Relaxed surfaces of Bi5Ir2O12 (C2/m)

Miller indices refer to the conventional cell with roughly a = 12.8 Å, b = 6.2 Å, c = 7.4 Å, beta = 106.6°. A slab's termination, or an adsorbate's site, needn't be the most stable one. Unless it was free, the lattice is the bulk crystal's, which may come from another functional.

A (221) slab (50 Bi, 20 Ir and 120 O atoms), relaxed in r2SCAN:
190
Lattice="14.0976 0 0 -5.9047 15.9158 0 0 0 27.5353" pbc="T T F"
O 2.579 3.775 7.424
O 9.627 3.775 7.424
O 0.83 1.409 7.842
O 7.879 1.409 7.842
O 0.564 10.584 7.893
O 7.613 10.583 7.893
Bi 4.64 3.904 8.236
Bi 11.689 3.904 8.236
O 2.675 8.728 8.31
O 9.724 8.727 8.31
Bi -0.085 13.223 8.451
Bi 6.964 13.223 8.451
Ir 1.618 2.715 8.607
Ir 8.667 2.715 8.607
O 4.108 5.832 8.751
O 11.157 5.833 8.751
O -2.179 13.862 8.771
O 4.87 13.862 8.771
Ir 2.109 10.398 8.879
Ir 9.158 10.398 8.879
Bi 1.841 6.729 8.954
Bi 8.89 6.729 8.954
Bi 3.906 0.084 9.482
Bi 10.954 0.084 9.482
O -0.239 7.513 9.461
O 6.81 7.513 9.461
O 0.108 15.079 9.453
O 7.156 15.079 9.453
O 3.368 2.82 9.63
O 10.417 2.82 9.63
Bi -1.034 9.59 9.562
Bi 6.015 9.59 9.562
O 1.788 12.412 9.616
O 8.837 12.412 9.616
O 1.282 4.379 9.696
O 8.331 4.379 9.697
O -3.263 10.55 9.92
O 3.786 10.55 9.92
O -0.789 12.059 10.178
O 6.26 12.059 10.178
O -1.425 4.235 10.303
O 5.624 4.235 10.303
O 0.589 2.131 10.362
O 7.638 2.131 10.362
O 1.068 10.131 10.523
O 8.117 10.131 10.523
Bi -1.904 6.441 10.62
Bi 5.145 6.441 10.62
Bi -3.001 12.884 10.602
Bi 4.048 12.884 10.602
O 2.623 7.035 10.883
O 9.672 7.035 10.883
O -3.455 15.228 10.872
O 3.593 15.228 10.872
Bi 7.011 0.072 11.236
Bi 14.06 0.072 11.236
Ir 0.291 3.892 11.243
Ir 7.34 3.892 11.243
O 4.871 0.708 11.399
O 11.92 0.708 11.399
Ir 0.831 11.926 11.363
Ir 7.88 11.926 11.363
O -1.603 9.057 11.581
O 5.446 9.057 11.581
Bi 4.051 3.068 11.99
Bi 11.1 3.068 11.99
Bi 3.171 9.502 11.993
Bi 10.219 9.502 11.993
O -0.022 5.725 12.097
O 7.027 5.725 12.097
O 0.555 13.701 12.165
O 7.604 13.701 12.165
O 2.555 11.619 12.319
O 9.604 11.619 12.319
O 1.895 3.73 12.382
O 8.944 3.73 12.382
O 4.302 5.235 12.674
O 11.351 5.235 12.674
O -0.748 3.377 12.923
O 6.301 3.377 12.923
O -2.224 13.389 12.888
O 4.825 13.389 12.888
Bi 2.097 6.225 13.039
Bi 9.146 6.225 13.039
O -0.147 11.477 13.038
O 6.902 11.477 13.037
Bi -2.709 15.769 13.187
Bi 4.339 15.769 13.187
O 0.94 0.482 13.524
O 7.988 0.482 13.524
O 1.451 8.447 13.523
O 8.5 8.447 13.523
Ir -1.078 5.22 13.753
Ir 5.971 5.22 13.753
Bi -0.77 9.244 13.768
Bi 6.278 9.244 13.768
Ir -0.463 13.268 13.783
Ir 6.586 13.268 13.783
O 3.424 2.09 14.012
O 10.473 2.09 14.012
O -2.992 10.041 14.013
O 4.057 10.041 14.013
Bi 1.168 2.719 14.348
Bi 8.217 2.719 14.348
O -1.394 7.011 14.498
O 5.655 7.011 14.498
Bi -3.638 12.263 14.497
Bi 3.411 12.263 14.497
O 0.683 5.099 14.647
O 7.732 5.099 14.647
O -0.793 15.112 14.612
O 6.255 15.112 14.612
O 1.206 13.254 14.861
O 8.255 13.253 14.861
O 2.953 6.869 15.217
O 10.002 6.87 15.217
O -3.436 14.758 15.153
O 3.613 14.758 15.153
O 4.953 4.788 15.37
O 12.002 4.787 15.37
O -1.519 12.764 15.438
O 5.53 12.764 15.438
Bi 2.337 8.986 15.543
Bi 9.386 8.986 15.543
Bi -5.592 15.42 15.545
Bi 1.456 15.42 15.545
O 0.062 9.431 15.954
O 7.111 9.431 15.954
O -0.507 1.864 16.136
O 6.541 1.865 16.136
Ir -2.372 6.562 16.172
Ir 4.677 6.562 16.172
Bi 4.402 2.5 16.299
Bi 11.451 2.5 16.299
Ir -1.832 14.596 16.293
Ir 5.217 14.596 16.293
O 1.914 3.26 16.663
O 8.963 3.26 16.663
O -4.164 11.453 16.653
O 2.885 11.453 16.653
Bi 1.46 5.604 16.934
Bi 8.508 5.604 16.934
Bi 0.363 12.047 16.915
Bi 7.412 12.047 16.916
O -2.609 8.357 17.012
O 4.44 8.357 17.012
O 3.774 0.441 17.173
O 10.823 0.441 17.173
O -0.116 14.253 17.233
O 6.933 14.253 17.233
O -0.752 6.429 17.357
O 6.297 6.429 17.357
O 1.722 7.938 17.615
O 8.771 7.938 17.615
O -2.823 14.109 17.839
O 4.225 14.109 17.839
O 3.719 6.076 17.919
O 10.768 6.076 17.919
O -4.909 15.668 17.905
O 2.14 15.668 17.905
Bi -0.507 8.898 17.973
Bi 6.542 8.898 17.973
Bi 0.458 2.488 18.053
Bi 7.507 2.488 18.053
O 5.4 3.409 18.082
O 12.449 3.409 18.082
O -1.302 10.975 18.075
O 5.747 10.975 18.075
Bi -3.382 11.759 18.581
Bi 3.667 11.759 18.581
Ir 3.399 8.09 18.657
Ir 10.448 8.09 18.657
O 0.638 4.626 18.764
O 7.687 4.626 18.764
O 1.4 12.656 18.784
O 8.448 12.656 18.784
Ir -3.159 15.773 18.928
Ir 3.89 15.773 18.928
Bi -1.456 5.265 19.084
Bi 5.593 5.265 19.084
O 2.832 9.761 19.225
O 9.881 9.76 19.225
Bi 0.868 14.584 19.299
Bi 7.916 14.584 19.299
O -2.105 7.904 19.643
O 4.944 7.905 19.643
O 3.534 1.163 19.693
O 10.582 1.163 19.693
O -4.12 14.713 20.111
O 2.929 14.713 20.111

A (510) slab (30 Bi, 12 Ir and 72 O atoms, net moment 0.1 μB), relaxed in r2SCAN:
114
Lattice="7.3608 0 0 1.839 16.5323 0 0 0 30.6006" pbc="T T F"
O 4.802 15.244 7.823
O 1.975 2.748 8.408
Bi 3.644 4.31 8.646
O 2.074 14.582 8.72
Bi 7.028 4.162 8.79
O 5.499 2.647 8.874
Ir 3.592 15.582 8.98
O 1.967 5.464 9.418
O 0.641 0.605 9.585
Bi 5.428 0.606 9.58
O 3.131 0.543 9.694
O 5.474 5.313 9.667
O 7.318 12.208 9.965
Ir 1.883 1.97 10.118
O 3.196 3.471 10.649
O 0.535 3.477 10.655
O 2.054 8.565 10.651
Bi 1.677 13.444 10.701
Bi 5.61 13.317 10.803
Bi 3.741 9.846 10.907
Bi 7.274 10.172 10.932
O 7.308 14.744 10.872
O 3.429 15.083 10.865
O 5.315 8.473 11.082
Ir 1.88 4.928 11.286
O 5.509 1.082 11.625
Bi 5.51 6.404 11.801
O 1.715 11.218 11.772
O 8.016 6.34 11.85
O 1.828 1.449 12.017
O 3.142 6.284 11.989
O 5.732 11.355 12
Ir 1.892 7.751 12.421
O 5.464 14.228 12.802
O 1.792 14.269 12.933
Bi 3.727 2.633 12.996
Bi 7.328 2.661 13.045
O 7.903 9.184 13.002
O 3.186 9.289 12.957
Bi 3.688 15.837 12.993
Bi 7.252 15.775 13.033
O 1.837 4.013 13.1
O 5.525 4.216 13.133
Ir 1.834 10.657 13.634
O 7.325 0.494 13.974
O 3.645 0.519 14.066
O 5.775 6.948 14.075
O 3.074 12.066 14.185
O 1.786 7.174 14.35
O 7.933 12.033 14.311
Bi 5.57 12.081 14.327
Ir 1.842 13.488 14.748
O 3.682 3.191 15.23
O 7.3 3.576 15.151
Bi 5.523 4.983 15.22
Bi 7.271 8.243 15.155
O 3.145 14.947 15.242
Bi 1.949 5.105 15.444
Bi 3.696 8.364 15.38
O 1.922 9.774 15.448
O 5.542 10.157 15.371
O 7.917 14.934 15.359
Ir 1.859 16.393 15.853
O 1.289 1.316 16.29
Bi 3.652 1.267 16.271
O 7.436 6.173 16.252
O 6.148 1.284 16.411
O 3.447 6.401 16.526
O 5.575 12.83 16.537
O 1.902 12.855 16.626
Ir 7.387 2.692 16.966
O 3.692 9.133 17.467
O 7.388 9.333 17.503
O 6.036 4.061 17.643
O 1.319 4.164 17.599
Bi 1.896 10.686 17.554
Bi 5.496 10.716 17.603
Bi 7.373 14.045 17.607
Bi 3.811 14.104 17.565
O 1.906 15.613 17.666
O 5.602 15.651 17.799
Ir 7.331 5.597 18.179
O 3.493 1.995 18.604
O 6.079 7.066 18.61
O 7.391 11.899 18.584
O 7.506 2.132 18.828
Bi 3.709 6.944 18.799
O 1.206 7.006 18.751
O 3.716 12.266 18.975
Ir 7.339 8.419 19.316
O 3.905 4.876 19.517
Bi 1.948 3.176 19.668
Bi 5.479 3.503 19.693
O 7.632 14.798 19.735
O 3.754 15.136 19.728
Bi 3.614 0.031 19.798
O 7.166 4.786 19.948
O 1.324 9.87 19.944
Bi 2.025 16.437 19.899
O 6.024 9.876 19.952
Ir 7.338 11.378 20.481
O 1.905 1.14 20.635
O 3.747 8.036 20.935
O 6.09 12.804 20.907
Bi 3.796 12.744 21.019
O 8.58 12.742 21.013
O 7.251 7.882 21.179
Ir 7.471 14.297 21.62
O 3.725 10.702 21.726
Bi 2.195 9.188 21.81
O 8.99 15.296 21.879
Bi 5.576 9.041 21.957
O 7.247 10.599 22.191
O 6.263 14.636 22.778

A (510) slab (50 Bi, 20 Ir and 120 O atoms), relaxed in r2SCAN:
190
Lattice="7.3608 0 0 1.839 16.5323 0 0 0 39.6361" pbc="T T F"
O 4.725 15.293 7.775
O 1.948 2.755 8.421
Bi 3.606 4.292 8.643
O 2.003 14.638 8.7
Bi 6.982 4.155 8.804
O 5.446 2.649 8.888
Ir 3.543 15.611 8.961
O 1.929 5.468 9.419
O 0.602 0.628 9.601
Bi 5.376 0.599 9.596
O 3.096 0.543 9.698
O 5.448 5.318 9.689
O 7.254 12.204 9.938
Ir 1.854 1.976 10.139
O 2.018 8.564 10.635
O 0.504 3.48 10.663
O 3.168 3.485 10.659
Bi 1.608 13.461 10.65
Bi 5.543 13.313 10.773
Bi 3.719 9.82 10.877
Bi 7.247 10.165 10.899
O 7.226 14.736 10.852
O 3.376 15.092 10.851
O 5.281 8.439 11.064
Ir 1.846 4.939 11.275
O 5.445 1.082 11.641
O 1.694 11.219 11.72
Bi 5.472 6.389 11.801
O 7.96 6.368 11.826
O 1.806 1.45 12.025
O 3.094 6.28 11.973
O 5.671 11.335 11.962
Ir 1.829 7.756 12.411
O 5.353 14.189 12.793
O 3.15 9.279 12.939
O 1.791 14.308 12.897
Bi 3.696 2.643 13.03
O 7.858 9.213 12.964
Bi 3.616 15.788 12.955
Bi 7.274 2.662 13.052
O 1.772 4.044 13.093
O 5.505 4.174 13.148
Bi 7.189 15.805 13.062
Ir 1.799 10.669 13.589
O 7.227 0.481 13.952
O 5.693 6.963 14.118
O 3.046 12.092 14.135
O 3.736 0.578 14.184
O 7.899 12.036 14.217
O 1.729 7.177 14.317
Bi 5.476 12.071 14.267
Ir 1.783 13.492 14.712
O 3.558 3.295 15.216
O 7.332 3.53 15.162
Bi 7.279 8.223 15.194
O 3.075 14.948 15.235
Bi 5.491 5.015 15.271
Bi 3.722 8.437 15.29
O 5.334 10.124 15.317
O 7.837 14.919 15.329
Bi 1.933 5.008 15.378
O 1.934 9.806 15.376
Ir 9.15 16.386 15.831
O 7.348 6.179 16.231
O 1.238 1.281 16.299
Bi 3.655 1.265 16.34
O 6.076 1.278 16.412
O 3.565 6.258 16.502
O 5.611 12.799 16.486
O 1.791 12.88 16.581
Ir 7.355 2.676 16.975
O 7.333 9.215 17.436
O 1.305 4.136 17.502
O 3.645 9.026 17.478
Bi 3.71 14.103 17.543
Bi 7.254 14.066 17.521
O 6.072 4.1 17.61
Bi 1.89 10.767 17.578
Bi 5.436 10.762 17.621
O 1.864 15.59 17.625
O 5.529 15.684 17.606
Ir 7.365 5.564 18.128
O 3.632 11.929 18.534
O 1.271 7.011 18.624
Bi 3.659 7 18.589
O 7.346 11.92 18.552
O 6.112 6.986 18.667
O 3.754 2.025 18.804
O 7.417 2.041 18.815
Ir 7.367 8.413 19.215
O 3.608 14.846 19.731
O 7.351 14.928 19.732
Bi 1.93 3.22 19.797
Bi 5.448 3.251 19.784
O 1.315 9.865 19.766
Bi 5.464 16.477 19.839
O 7.403 4.769 19.904
O 3.785 4.851 19.906
O 6.079 9.832 19.871
Bi 1.946 16.445 19.852
Ir 7.388 11.284 20.421
O 1.801 1.14 20.832
O 5.499 1.123 20.821
Bi 3.735 12.697 21.047
O 6.123 12.686 21.012
O 8.643 12.711 20.969
O 3.763 7.768 21.103
O 7.409 7.777 21.084
Ir 7.39 14.133 21.508
O 1.865 4.011 22.031
O 5.529 4.108 22.011
Bi 1.958 8.935 22.015
O 8.682 15.597 22.026
Bi 3.684 5.594 22.094
Bi 7.5 5.631 22.115
Bi 5.504 8.93 22.058
O 6.088 15.561 22.134
O 7.423 10.482 22.201
O 3.748 10.67 22.158
Ir 5.56 0.488 22.662
O 5.603 6.817 23.055
O 3.828 13.439 23.135
O 6.838 1.886 23.224
O 1.783 6.899 23.152
Bi 1.899 1.9 23.296
O 4.316 1.884 23.336
O 7.407 13.517 23.405
Ir 5.604 3.311 23.805
O 6.917 4.778 24.307
O 2.059 9.573 24.32
O 5.459 9.891 24.261
Bi 3.672 11.26 24.346
Bi 5.46 14.69 24.258
O 4.318 4.75 24.401
Bi 7.476 11.474 24.442
Bi 1.903 14.682 24.365
O 3.836 16.4 24.421
O 7.422 16.167 24.474
Ir 5.61 6.205 24.924
O 5.664 12.52 25.319
Bi 1.917 7.627 25.37
O 6.855 7.661 25.42
O 1.819 2.587 25.451
O 4.348 7.605 25.501
O 1.701 12.733 25.519
O 5.688 2.684 25.684
Ir 5.595 9.027 26.047
O 1.889 15.523 26.488
O 5.622 15.653 26.544
Bi 1.859 0.521 26.605
Bi 5.641 0.503 26.584
Bi 7.565 3.892 26.574
Bi 3.777 3.909 26.681
O 5.602 5.389 26.739
O 4.243 10.418 26.697
O 6.896 10.484 26.672
O 2.04 5.508 26.842
Ir 5.565 11.941 27.225
O 3.748 1.715 27.611
O 1.723 8.363 27.675
O 4.299 13.417 27.662
Bi 1.921 13.308 27.835
O 6.794 13.329 27.81
O 5.699 8.478 27.916
O 7.469 2.082 27.995
Ir 5.547 14.758 28.361
O 2.112 11.258 28.572
Bi 7.507 9.532 28.737
O 4.017 4.604 28.784
O 7.528 4.961 28.783
Bi 3.674 9.877 28.759
Bi 1.851 6.384 28.863
Bi 5.785 6.236 28.986
O 5.375 11.134 29.001
O 4.226 16.211 28.978
O 6.889 16.216 28.972
Ir 3.701 1.189 29.497
O 7.5 7.492 29.698
O 2.459 2.62 29.939
O 1.946 14.378 29.948
O 4.954 2.536 30.035
Bi 7.539 2.567 30.04
O 5.463 14.229 30.216
O 0.108 0.515 30.747
Ir 3.851 4.085 30.674
Bi 7.773 15.542 30.832
O 5.392 5.057 30.936
Bi 3.788 15.406 30.994
O 3.607 0.409 31.215
O 2.668 4.408 31.858

A (111) slab (30 Bi, 12 Ir and 72 O atoms), relaxed in r2SCAN with the first 50 atoms held:
114
Lattice="11.44 0 0 3.7032 11.7848 0 0 0 27.4407" pbc="T T F"
O 2.719 2.692 11.308
O 10.29 8.584 11.308
Bi 6.604 1.744 11.884
Bi 2.735 7.636 11.884
Bi 0 0 12.008
O 4.411 0.587 11.96
O 10.905 2.339 11.974
O 8.107 3.554 12.041
Bi 7.572 5.892 12.008
O 11.982 6.48 11.96
O 7.037 8.231 11.974
O 4.238 9.446 12.041
Bi 12.408 4.149 12.131
O 3.161 5.305 12.055
Bi 8.54 10.041 12.131
O 10.733 11.197 12.055
O 4.853 3.2 12.707
O 12.424 9.093 12.707
Ir 3.369 1.862 13.037
Ir 10.94 7.754 13.037
O 1.93 0.542 13.36
O 9.502 6.434 13.36
Bi 9.466 2.487 13.827
Bi 5.597 8.38 13.827
O 10.091 0.225 13.979
O 2.384 3.28 13.975
O 6.223 6.117 13.979
O 9.955 9.173 13.975
O 7.266 1.37 14.114
O 11.105 4.206 14.118
O 3.397 7.262 14.114
O 7.237 10.099 14.118
Bi 4.023 4.999 14.266
Bi 11.594 10.892 14.266
O 3.987 1.053 14.733
O 11.558 6.945 14.733
Ir 10.12 5.625 15.056
Ir 6.252 11.517 15.056
O 8.636 4.286 15.386
O 4.767 10.179 15.386
O 10.328 2.182 16.038
Bi 1.081 3.338 15.962
O 6.459 8.074 16.038
Bi 8.652 9.23 15.962
O 1.506 1.007 16.133
Bi 5.917 1.594 16.085
O 5.382 3.933 16.052
O 9.078 6.899 16.133
Bi 13.489 7.487 16.085
O 12.954 9.825 16.052
O 8.044 0.765 7.326
O 4.176 6.658 7.326
Bi 0.557 0.327 7.953
Bi 8.128 6.219 7.953
O 5.05 0.688 8.106
Bi 6.361 2.37 8.1
O 6.278 4.861 8.078
O 12.621 6.58 8.106
Bi 13.932 8.263 8.1
O 13.85 10.753 8.078
Bi 1.759 4.258 8.178
Bi 9.331 10.15 8.178
O 1.968 2.064 8.402
O 9.539 7.956 8.402
O 10.423 1.5 8.765
O 6.554 7.392 8.765
Ir 8.901 0.253 8.857
Ir 5.033 6.146 8.857
O 3.535 4.802 9.258
O 11.106 10.694 9.258
Bi 3.526 0.973 9.715
O 7.815 1.818 9.704
Bi 11.098 6.865 9.715
O 3.947 7.711 9.704
O 11.883 4.385 9.81
O 8.798 5.439 9.785
O 8.015 10.278 9.81
O 4.929 11.331 9.785
O 5.148 2.595 9.956
O 12.72 8.488 9.956
Bi 9.583 3.245 10.26
Bi 5.714 9.138 10.26
O 5.589 5.527 10.685
O 13.16 11.419 10.685
Ir 4.202 4.051 10.985
Ir 11.774 9.943 10.985
O 2.733 5.047 16.293
Bi 6.905 5.741 16.277
O 10.305 10.94 16.293
Bi 14.477 11.634 16.277
O 10.742 4.866 16.822
O 6.873 10.758 16.822
Ir 9.245 3.52 17.147
Ir 5.377 9.413 17.147
O 4.309 1.752 17.607
O 7.857 2.189 17.551
O 11.88 7.645 17.607
O 3.989 8.081 17.551
Bi 3.934 4.001 17.835
Bi 11.505 9.893 17.835
O 1.892 2.924 17.996
O 8.257 4.93 17.963
O 5.372 5.868 18.046
O 9.463 8.817 17.996
O 4.389 10.822 17.963
O 12.944 11.76 18.046
Bi 2.438 0.835 18.185
Bi 10.009 6.728 18.185
O 9.812 2.883 18.896
O 5.944 8.776 18.896
Ir 8.747 1.37 19.17
Ir 4.879 7.263 19.169
O 8.18 0.894 20.69
O 4.312 6.787 20.69
